Computed properties of Cs6Te2SeS (P3)

This crystal was modelled from Fr3TeSe (P-6; itself a constructed crystal) by replacing 50% of the Se by S in an ordered pattern, then replacing Fr by Cs.

Our DFT code relaxed the cell in HSE06, with our DFT code's soft PAW datasets, plane waves to 480 eV, Gaussian smearing of 0.02 eV. A copy was also relaxed with r2SCAN (our DFT code) and r2SCAN+SOC (our DFT code).

Computing times, on virtual CPUs of a shared AMD EPYC server
Method | k-points | One run
HSE06 (our DFT code) | 3×3×4 | 88 s on 4 CPUs
r2SCAN (our DFT code) | 3×3×4 | 90 s on 1 CPU
r2SCAN+SOC (our DFT code) | 3×3×4 | 60 s on 4 CPUs
MN15-L (VASP) | 3×3×4 | not given
DD-RSH-CAM (VASP) | 2×2×2 | not given
One run is the wall time to compute the 10-atom cell from scratch, at fixed geometry with those k-points, plus any analysis of its bands, orbitals and charges, which differs between methods. One run of DD-RSH-CAM (VASP) leaves out the run for its permittivity.

The formation energy's elemental references include the S8 molecule.

The crystal is trigonal (P3). Its primitive cell in fractional coordinates:
a, b, c = 9.629, 9.629, 5.995 Å; α, β, γ = 90°, 90°, 120°
S 0.6667 0.3333 0.6886
Se 0.6667 0.3333 0.312
Te 0 0 0.0061
Te 0.3333 0.6667 0.494
Cs 0.5789 0.9704 0.9933
Cs 0.0296 0.6085 0.9933
Cs 0.3915 0.4211 0.9933
Cs 0.7537 0.7147 0.5065
Cs 0.2853 0.0389 0.5065
Cs 0.9611 0.2463 0.5065

Band gap (eV): HSE06 gives 2.53, r2SCAN gives 1.80, r2SCAN+SOC gives 1.74
Formation energy (eV/atom): HSE06 gives −1.114, r2SCAN gives −1.222, r2SCAN+SOC gives −1.220
Volume per atom (Å³): HSE06 gives 48.14, r2SCAN gives 47.85, r2SCAN+SOC gives 47.82
Harmonic-mean hole mass (m_e): r2SCAN gives 1.41, r2SCAN+SOC gives 1.58

In HSE06 the gap is indirect. The hybrid DD-RSH-CAM in the program VASP disagrees on the band gap, giving 3.79 eV.

At 0 K, HSE06 finds no imaginary vibration at the zone centre.